Relaxed crystal structures

LaCdSb2 (P4/nmm), relaxed in r2SCAN:
{"group": "P4/nmm", "origin": 2, "cell": {"a": 4.483, "c": 11.266}, "sites": [["La", "2c", 0.25, 0.25, 0.2824], ["Cd", "2a", 0.75, 0.25, 0], ["Sb", "2b", 0.75, 0.25, 0.5], ["Sb", "2c", 0.25, 0.25, 0.8188]]}

LaAuBiSb (P4/nmm), relaxed in r2SCAN:
{"group": "P4/nmm", "origin": 2, "cell": {"a": 4.537, "c": 10.676}, "sites": [["La", "2c", 0.25, 0.25, 0.2428], ["Au", "2a", 0.75, 0.25, 0], ["Bi", "2b", 0.75, 0.25, 0.5], ["Sb", "2c", 0.25, 0.25, 0.8348]]}

LaZnBiSb (P4/nmm), relaxed in r2SCAN:
{"group": "P4/nmm", "origin": 2, "cell": {"a": 4.663, "c": 10.104}, "sites": [["La", "2c", 0.25, 0.25, 0.25], ["Zn", "2a", 0.75, 0.25, 0], ["Bi", "2b", 0.75, 0.25, 0.5], ["Sb", "2c", 0.25, 0.25, 0.8514]]}

CeAuSb2 (P4/nmm), relaxed in r2SCAN:
{"group": "P4/nmm", "origin": 2, "cell": {"a": 4.433, "c": 10.414}, "sites": [["Ce", "2c", 0.25, 0.25, 0.2546], ["Au", "2a", 0.75, 0.25, 0], ["Sb", "2b", 0.75, 0.25, 0.5], ["Sb", "2c", 0.25, 0.25, 0.8256]]}

LaPtSb2 (P4/nmm), relaxed in r2SCAN:
{"group": "P4/nmm", "origin": 2, "cell": {"a": 4.559, "c": 10.061}, "sites": [["La", "2c", 0.25, 0.25, 0.2465], ["Pt", "2a", 0.75, 0.25, 0], ["Sb", "2b", 0.75, 0.25, 0.5], ["Sb", "2c", 0.25, 0.25, 0.8573]]}
